Relaxed structures from a DFT study of the etch step (*Si)2(*SiH)SiF + HF(g) + H2O(g) → (*Si)(*SiH)SiF2 + *SiH + H2O(g) (HF breaking the Si-Si back bond, with H2O as the proton's relay; biaxially strained by +2%) on Si(100)-(2×1), with one H on each dimer atom

They can include metastable forms, forms that only their symmetry keeps from distorting, and reference structures, such as a clean host or a free molecule. Many lattices were held, and may come from another functional. Learned potentials proposed many of the starting structures, and made any amorphous part.

A slab (2 F, 26 H, 1 O and 56 Si atoms), relaxed in r2SCAN+rVV10 with the first 32 atoms held:
85
Lattice="11.089 0 0 0 11.089 0 0 0 25" pbc="T T F"
H 0.822 0.822 6.005
H 6.364 0.82 6
H 1.95 1.95 6.005
H 7.497 1.953 6
H 3.594 3.594 6.005
H 9.136 3.592 6
H 4.723 4.723 6.005
H 10.269 4.725 6
H 0.82 6.364 6
H 6.366 6.366 6.005
H 1.953 7.497 6
H 7.495 7.495 6.005
H 3.592 9.136 6
H 9.139 9.139 6.005
H 4.725 10.269 6
H 10.267 10.267 6.005
Si 0 0 6.928
Si 5.545 0 6.928
Si 2.772 2.772 6.928
Si 8.317 2.772 6.928
Si 0 5.545 6.928
Si 5.545 5.545 6.928
Si 2.772 8.317 6.928
Si 8.317 8.317 6.928
Si 4.158 1.386 8.287
Si 9.703 1.386 8.287
Si 1.386 4.158 8.287
Si 6.931 4.158 8.287
Si 4.158 6.931 8.287
Si 9.703 6.931 8.287
Si 1.386 9.703 8.287
Si 6.931 9.703 8.287
Si 8.291 0.024 9.615
Si 5.565 2.749 9.618
Si 11.071 2.796 9.615
Si 8.334 5.524 9.623
Si 2.751 5.566 9.62
Si 0.027 8.289 9.616
Si 5.521 8.34 9.62
Si 2.797 11.067 9.624
Si 1.4 1.404 10.871
Si 4.161 4.158 10.869
Si 6.914 6.924 10.878
Si 9.701 9.698 10.852
Si 6.929 1.386 11.04
Si 9.709 4.159 11.033
Si 1.392 6.933 11.044
Si 4.158 9.697 11.047
Si 11.081 0.01 12.126
Si 8.312 8.319 12.148
Si 2.78 2.794 12.182
Si 5.528 5.537 12.178
Si 5.541 0 12.427
Si 8.328 2.772 12.407
Si 0.008 5.54 12.418
Si 2.806 8.28 12.436
Si 9.782 1.293 13.62
Si 4.105 1.498 13.65
Si 6.874 4.239 13.621
Si 9.614 7.003 13.62
Si 7.001 9.603 13.634
Si 1.321 9.801 13.581
Si 1.46 4.092 13.666
Si 4.185 6.736 13.706
Si 10.546 8.874 14.742
Si 2.238 0.558 14.792
Si 0.5 2.242 14.812
Si 5.098 3.303 14.847
Si 7.783 6.078 14.818
Si 6.046 7.762 14.793
Si 8.826 10.566 14.808
Si 3.219 4.842 15.112
H 2.871 9.027 16.079
H 2.581 0.141 16.196
H 0.126 2.554 16.22
H 5.526 2.864 16.209
H 8.145 5.729 16.225
H 5.725 8.141 16.21
H 10.929 8.523 16.174
H 8.518 10.899 16.231
F 2.741 3.809 16.34
F 2.925 6.097 16.344
H 2.676 7.346 16.406
H 1.408 8.49 16.362
O 2.369 8.375 16.604

A slab (2 F, 26 H, 1 O and 56 Si atoms), relaxed in r2SCAN+rVV10 with the first 32 atoms held:
85
Lattice="11.089 0 0 0 11.089 0 0 0 25" pbc="T T F"
H 0.822 0.822 6.005
H 6.364 0.82 6
H 1.95 1.95 6.005
H 7.497 1.953 6
H 3.594 3.594 6.005
H 9.136 3.592 6
H 4.723 4.723 6.005
H 10.269 4.725 6
H 0.82 6.364 6
H 6.366 6.366 6.005
H 1.953 7.497 6
H 7.495 7.495 6.005
H 3.592 9.136 6
H 9.139 9.139 6.005
H 4.725 10.269 6
H 10.267 10.267 6.005
Si 0 0 6.928
Si 5.545 0 6.928
Si 2.772 2.772 6.928
Si 8.317 2.772 6.928
Si 0 5.545 6.928
Si 5.545 5.545 6.928
Si 2.772 8.317 6.928
Si 8.317 8.317 6.928
Si 4.158 1.386 8.287
Si 9.703 1.386 8.287
Si 1.386 4.158 8.287
Si 6.931 4.158 8.287
Si 4.158 6.931 8.287
Si 9.703 6.931 8.287
Si 1.386 9.703 8.287
Si 6.931 9.703 8.287
Si 2.786 0.003 9.61
Si 8.29 0.023 9.616
Si 5.556 2.752 9.622
Si 11.071 2.798 9.629
Si 8.354 5.516 9.625
Si 2.747 5.563 9.621
Si 0.025 8.281 9.618
Si 5.525 8.335 9.612
Si 9.702 9.693 10.847
Si 1.39 1.403 10.894
Si 4.14 4.152 10.882
Si 6.935 6.92 10.86
Si 6.922 1.39 11.038
Si 4.157 9.728 10.995
Si 9.726 4.161 11.072
Si 1.395 6.923 11.052
Si 5.531 5.542 12.146
Si 8.324 8.304 12.143
Si 11.079 11.074 12.136
Si 2.781 2.778 12.223
Si 8.3 2.777 12.422
Si 2.766 8.379 12.366
Si 5.542 11.07 12.406
Si 0.036 5.542 12.491
Si 4.299 6.992 13.526
Si 9.734 1.255 13.592
Si 6.825 4.253 13.637
Si 9.614 7.013 13.647
Si 7.019 9.608 13.614
Si 1.281 9.771 13.624
Si 4.077 1.411 13.654
Si 1.439 3.995 13.765
H 3.425 6.057 14.291
Si 2.205 0.486 14.824
Si 0.433 2.134 14.821
Si 7.777 6.08 14.827
Si 6.092 7.807 14.822
Si 10.545 8.847 14.828
Si 8.825 10.54 14.806
Si 5.151 3.13 14.892
Si 3.1 4.195 15.502
O 2.737 8.264 15.953
H 2.553 0.126 16.23
H 0.032 2.462 16.217
H 5.694 2.615 16.185
H 8.124 5.721 16.235
H 5.719 8.162 16.22
H 10.879 8.508 16.24
H 8.46 10.921 16.203
H 2.884 7.393 16.346
F 3.152 5.495 16.466
F 2.625 3.109 16.604
H 2.918 8.901 16.651

A slab (2 F, 26 H, 1 O and 56 Si atoms), relaxed in r2SCAN+rVV10 with the first 32 atoms held:
85
Lattice="11.089 0 0 0 11.089 0 0 0 25" pbc="T T F"
H 0.822 0.822 6.005
H 6.364 0.82 6
H 1.95 1.95 6.005
H 7.497 1.953 6
H 3.594 3.594 6.005
H 9.136 3.592 6
H 4.723 4.723 6.005
H 10.269 4.725 6
H 0.82 6.364 6
H 6.366 6.366 6.005
H 1.953 7.497 6
H 7.495 7.495 6.005
H 3.592 9.136 6
H 9.139 9.139 6.005
H 4.725 10.269 6
H 10.267 10.267 6.005
Si 0 0 6.928
Si 5.545 0 6.928
Si 2.772 2.772 6.928
Si 8.317 2.772 6.928
Si 0 5.545 6.928
Si 5.545 5.545 6.928
Si 2.772 8.317 6.928
Si 8.317 8.317 6.928
Si 4.158 1.386 8.287
Si 9.703 1.386 8.287
Si 1.386 4.158 8.287
Si 6.931 4.158 8.287
Si 4.158 6.931 8.287
Si 9.703 6.931 8.287
Si 1.386 9.703 8.287
Si 6.931 9.703 8.287
Si 8.294 0.023 9.619
Si 5.569 2.748 9.619
Si 11.066 2.796 9.618
Si 8.336 5.523 9.62
Si 2.749 5.569 9.62
Si 0.024 8.294 9.619
Si 5.52 8.34 9.619
Si 2.796 11.066 9.62
Si 1.385 1.386 10.866
Si 4.161 4.159 10.864
Si 6.923 6.929 10.87
Si 9.704 9.704 10.865
Si 6.93 1.383 11.045
Si 9.702 4.159 11.039
Si 1.393 6.938 11.045
Si 4.155 9.699 11.045
Si 2.781 2.769 12.152
Si 5.536 5.544 12.167
Si 8.315 8.317 12.151
Si 0.007 11.083 12.157
Si 8.321 2.77 12.422
Si 0 5.551 12.415
Si 2.773 8.322 12.441
Si 5.544 11.08 12.428
Si 9.792 1.301 13.629
Si 4.072 1.46 13.637
Si 1.46 4.072 13.622
Si 6.856 4.24 13.631
Si 9.619 7.016 13.629
Si 7.015 9.61 13.639
Si 4.246 6.864 13.662
Si 1.31 9.795 13.654
Si 2.241 0.538 14.841
Si 0.533 2.243 14.817
Si 5.034 3.282 14.81
Si 3.32 4.986 14.78
Si 7.795 6.072 14.819
Si 6.089 7.781 14.845
Si 10.553 8.856 14.809
Si 8.844 10.562 14.817
F 2.948 8.538 15.909
H 0.168 2.617 16.216
H 5.355 2.959 16.232
H 8.166 5.709 16.221
H 10.876 8.503 16.228
H 8.495 10.914 16.226
H 2.587 0.221 16.254
F 2.917 5.297 16.34
H 5.766 8.129 16.256
H 2.526 8.137 16.689
H 2.08 6.453 17.53
H 0.911 7.438 17.745
O 1.869 7.354 17.821

A slab (2 F, 26 H, 1 O and 56 Si atoms), relaxed in r2SCAN+rVV10 with the first 32 atoms held:
85
Lattice="11.089 0 0 0 11.089 0 0 0 25" pbc="T T F"
H 0.822 0.822 6.005
H 6.364 0.82 6
H 1.95 1.95 6.005
H 7.497 1.953 6
H 3.594 3.594 6.005
H 9.136 3.592 6
H 4.723 4.723 6.005
H 10.269 4.725 6
H 0.82 6.364 6
H 6.366 6.366 6.005
H 1.953 7.497 6
H 7.495 7.495 6.005
H 3.592 9.136 6
H 9.139 9.139 6.005
H 4.725 10.269 6
H 10.267 10.267 6.005
Si 0 0 6.928
Si 5.545 0 6.928
Si 2.772 2.772 6.928
Si 8.317 2.772 6.928
Si 0 5.545 6.928
Si 5.545 5.545 6.928
Si 2.772 8.317 6.928
Si 8.317 8.317 6.928
Si 4.158 1.386 8.287
Si 9.703 1.386 8.287
Si 1.386 4.158 8.287
Si 6.931 4.158 8.287
Si 4.158 6.931 8.287
Si 9.703 6.931 8.287
Si 1.386 9.703 8.287
Si 6.931 9.703 8.287
Si 8.294 0.023 9.618
Si 5.568 2.749 9.619
Si 11.067 2.798 9.617
Si 8.337 5.524 9.619
Si 2.749 5.568 9.622
Si 0.024 8.294 9.621
Si 5.518 8.338 9.618
Si 2.794 11.065 9.619
Si 1.385 1.389 10.864
Si 4.161 4.159 10.868
Si 6.924 6.929 10.868
Si 9.703 9.704 10.867
Si 6.932 1.385 11.042
Si 9.712 4.169 11.038
Si 1.39 6.934 11.049
Si 4.147 9.691 11.042
Si 0.006 0 12.154
Si 2.778 2.77 12.156
Si 5.538 5.546 12.167
Si 8.314 8.316 12.152
Si 8.331 2.78 12.41
Si 0.003 5.554 12.435
Si 2.765 8.314 12.45
Si 5.537 11.075 12.41
Si 9.79 1.313 13.621
Si 4.074 1.446 13.623
Si 1.472 4.074 13.643
Si 6.868 4.241 13.622
Si 9.617 7.029 13.645
Si 7 9.613 13.624
Si 4.238 6.847 13.672
Si 1.293 9.791 13.654
Si 2.245 0.526 14.835
Si 0.537 2.236 14.821
Si 5.065 3.25 14.789
Si 3.36 4.947 14.798
Si 7.788 6.078 14.822
Si 6.077 7.786 14.839
Si 10.516 8.896 14.815
Si 8.813 10.589 14.795
F 2.397 7.974 15.992
H 2.604 0.184 16.241
H 0.175 2.6 16.226
H 5.39 2.922 16.21
H 8.153 5.717 16.228
H 1.712 7.347 16.228
H 5.738 8.148 16.246
H 8.463 10.939 16.205
H 10.797 8.612 16.252
F 3.033 5.176 16.383
O 0.619 6.176 16.479
H 1.107 5.468 16.92
H 10.921 6.363 17.001

A slab (2 F, 26 H, 1 O and 56 Si atoms), relaxed in r2SCAN+rVV10 with the first 32 atoms held:
85
Lattice="11.089 0 0 0 11.089 0 0 0 25" pbc="T T F"
H 0.822 0.822 6.005
H 6.364 0.82 6
H 1.95 1.95 6.005
H 7.497 1.953 6
H 3.594 3.594 6.005
H 9.136 3.592 6
H 4.723 4.723 6.005
H 10.269 4.725 6
H 0.82 6.364 6
H 6.366 6.366 6.005
H 1.953 7.497 6
H 7.495 7.495 6.005
H 3.592 9.136 6
H 9.139 9.139 6.005
H 4.725 10.269 6
H 10.267 10.267 6.005
Si 0 0 6.928
Si 5.545 0 6.928
Si 2.772 2.772 6.928
Si 8.317 2.772 6.928
Si 0 5.545 6.928
Si 5.545 5.545 6.928
Si 2.772 8.317 6.928
Si 8.317 8.317 6.928
Si 4.158 1.386 8.287
Si 9.703 1.386 8.287
Si 1.386 4.158 8.287
Si 6.931 4.158 8.287
Si 4.158 6.931 8.287
Si 9.703 6.931 8.287
Si 1.386 9.703 8.287
Si 6.931 9.703 8.287
Si 8.294 0.023 9.618
Si 5.568 2.748 9.618
Si 11.067 2.8 9.618
Si 8.343 5.522 9.618
Si 2.748 5.568 9.622
Si 0.024 8.292 9.622
Si 5.519 8.338 9.617
Si 2.793 11.068 9.618
Si 1.388 1.394 10.866
Si 4.157 4.155 10.866
Si 6.931 6.931 10.861
Si 9.701 9.702 10.866
Si 6.935 1.387 11.042
Si 9.717 4.172 11.045
Si 4.147 9.694 11.038
Si 1.382 6.925 11.052
Si 11.086 0.007 12.147
Si 5.552 5.536 12.149
Si 2.773 2.776 12.166
Si 8.314 8.313 12.156
Si 8.333 2.782 12.412
Si 2.762 8.313 12.433
Si 5.537 11.078 12.407
Si 0.005 5.551 12.457
Si 9.788 1.312 13.624
Si 4.085 1.455 13.621
Si 6.864 4.237 13.624
Si 4.242 6.834 13.627
Si 7.005 9.625 13.621
Si 1.276 9.783 13.634
Si 1.481 4.075 13.673
Si 9.614 7.032 13.655
Si 2.241 0.527 14.798
Si 0.53 2.234 14.834
Si 5.057 3.262 14.8
Si 3.359 4.976 14.824
Si 7.788 6.069 14.827
Si 6.08 7.778 14.798
Si 10.517 8.883 14.838
Si 8.82 10.588 14.802
F 1.346 6.853 15.311
H 1.884 7.404 15.913
H 2.606 0.153 16.21
H 0.176 2.559 16.246
H 5.406 2.914 16.21
H 8.121 5.718 16.239
H 5.709 8.138 16.211
H 8.448 10.959 16.201
H 10.811 8.623 16.274
F 3.17 5.299 16.4
H 2.738 9.252 16.5
H 3.697 8.058 16.714
O 2.765 8.316 16.747

A slab (2 F, 26 H, 1 O and 56 Si atoms), relaxed in r2SCAN+rVV10 with the first 32 atoms held:
85
Lattice="11.089 0 0 0 11.089 0 0 0 25" pbc="T T F"
H 0.822 0.822 6.005
H 6.364 0.82 6
H 1.95 1.95 6.005
H 7.497 1.953 6
H 3.594 3.594 6.005
H 9.136 3.592 6
H 4.723 4.723 6.005
H 10.269 4.725 6
H 0.82 6.364 6
H 6.366 6.366 6.005
H 1.953 7.497 6
H 7.495 7.495 6.005
H 3.592 9.136 6
H 9.139 9.139 6.005
H 4.725 10.269 6
H 10.267 10.267 6.005
Si 0 0 6.928
Si 5.545 0 6.928
Si 2.772 2.772 6.928
Si 8.317 2.772 6.928
Si 0 5.545 6.928
Si 5.545 5.545 6.928
Si 2.772 8.317 6.928
Si 8.317 8.317 6.928
Si 4.158 1.386 8.287
Si 9.703 1.386 8.287
Si 1.386 4.158 8.287
Si 6.931 4.158 8.287
Si 4.158 6.931 8.287
Si 9.703 6.931 8.287
Si 1.386 9.703 8.287
Si 6.931 9.703 8.287
Si 8.295 0.023 9.618
Si 5.569 2.748 9.619
Si 11.066 2.796 9.619
Si 8.339 5.521 9.62
Si 2.748 5.567 9.62
Si 0.023 8.292 9.619
Si 5.52 8.339 9.618
Si 2.794 11.069 9.62
Si 1.388 1.392 10.87
Si 4.158 4.156 10.864
Si 6.929 6.932 10.866
Si 9.702 9.701 10.864
Si 6.935 1.386 11.044
Si 9.707 4.162 11.043
Si 1.38 6.924 11.044
Si 4.157 9.702 11.04
Si 2.775 2.779 12.166
Si 5.547 5.536 12.152
Si 8.321 8.311 12.156
Si 0.002 11.086 12.151
Si 8.326 2.774 12.426
Si 11.081 5.547 12.438
Si 2.764 8.317 12.418
Si 5.549 11.082 12.422
Si 9.789 1.294 13.634
Si 4.08 1.458 13.629
Si 6.86 4.245 13.636
Si 4.245 6.858 13.625
Si 7.018 9.614 13.631
Si 1.293 9.778 13.635
Si 1.456 4.077 13.657
Si 9.611 7.015 13.65
Si 2.25 0.514 14.814
Si 0.54 2.22 14.819
Si 5.037 3.281 14.805
Si 3.335 4.996 14.777
Si 7.783 6.078 14.836
Si 6.076 7.784 14.819
Si 10.554 8.841 14.833
Si 8.849 10.553 14.821
F 10.902 5.479 15.868
H 2.608 0.16 16.221
H 0.183 2.54 16.236
H 5.353 2.965 16.232
H 8.101 5.727 16.249
H 5.703 8.148 16.218
H 10.912 8.502 16.24
H 8.489 10.917 16.224
F 3.033 5.377 16.347
H 0.179 5.232 16.735
H 1.835 4.949 17.668
O 0.932 4.816 18
H 0.838 3.863 18.108

A slab (2 F, 24 H and 56 Si atoms), relaxed in r2SCAN+rVV10 with the first 32 atoms held:
82
Lattice="11.089 0 0 0 11.089 0 0 0 25" pbc="T T F"
H 0.822 0.822 6.006
H 6.364 0.82 6
H 1.95 1.95 6.006
H 7.497 1.953 6
H 3.594 3.594 6.006
H 9.136 3.592 6
H 4.723 4.723 6.006
H 10.269 4.725 6
H 0.82 6.364 6
H 6.366 6.366 6.006
H 1.953 7.497 6
H 7.495 7.495 6.006
H 3.592 9.136 6
H 9.139 9.139 6.006
H 4.725 10.269 6
H 10.267 10.267 6.006
Si 0 0 6.928
Si 5.544 0 6.928
Si 2.772 2.772 6.928
Si 8.317 2.772 6.928
Si 0 5.544 6.928
Si 5.544 5.544 6.928
Si 2.772 8.317 6.928
Si 8.317 8.317 6.928
Si 4.158 1.386 8.287
Si 9.703 1.386 8.287
Si 1.386 4.158 8.287
Si 6.931 4.158 8.287
Si 4.158 6.931 8.287
Si 9.703 6.931 8.287
Si 1.386 9.703 8.287
Si 6.931 9.703 8.287
Si 8.293 0.027 9.618
Si 5.566 2.76 9.623
Si 11.071 2.791 9.612
Si 8.313 5.531 9.61
Si 2.754 5.57 9.621
Si 0.037 8.292 9.617
Si 5.519 8.335 9.63
Si 2.801 11.052 9.628
Si 9.717 9.706 10.847
Si 1.399 1.384 10.864
Si 4.168 4.179 10.882
Si 6.912 6.925 10.894
Si 6.925 1.393 11.041
Si 9.672 4.154 10.991
Si 1.397 6.926 11.053
Si 4.157 9.679 11.074
Si 2.784 2.784 12.149
Si 8.328 8.332 12.132
Si 0.016 11.082 12.147
Si 5.541 5.536 12.228
Si 5.539 0.014 12.428
Si 8.335 2.77 12.409
Si 11.024 5.547 12.351
Si 2.781 8.281 12.497
Si 1.325 4.021 13.513
Si 9.797 1.291 13.619
Si 4.068 1.495 13.649
Si 9.628 7.032 13.61
Si 7.061 9.665 13.601
Si 6.908 4.236 13.658
Si 1.31 9.796 13.651
Si 4.321 6.869 13.774
H 2.211 4.917 14.304
Si 2.235 0.549 14.837
Si 0.503 2.236 14.821
Si 7.835 6.104 14.832
Si 6.184 7.874 14.827
Si 10.565 8.852 14.82
Si 8.867 10.571 14.814
Si 5.19 3.171 14.902
Si 4.11 5.214 15.523
H 2.589 0.202 16.244
H 0.141 2.642 16.209
H 5.711 2.617 16.187
H 8.222 5.758 16.229
H 5.858 8.28 16.222
H 10.909 8.48 16.224
H 8.493 10.931 16.213
F 2.803 5.154 16.445
F 5.204 5.695 16.611
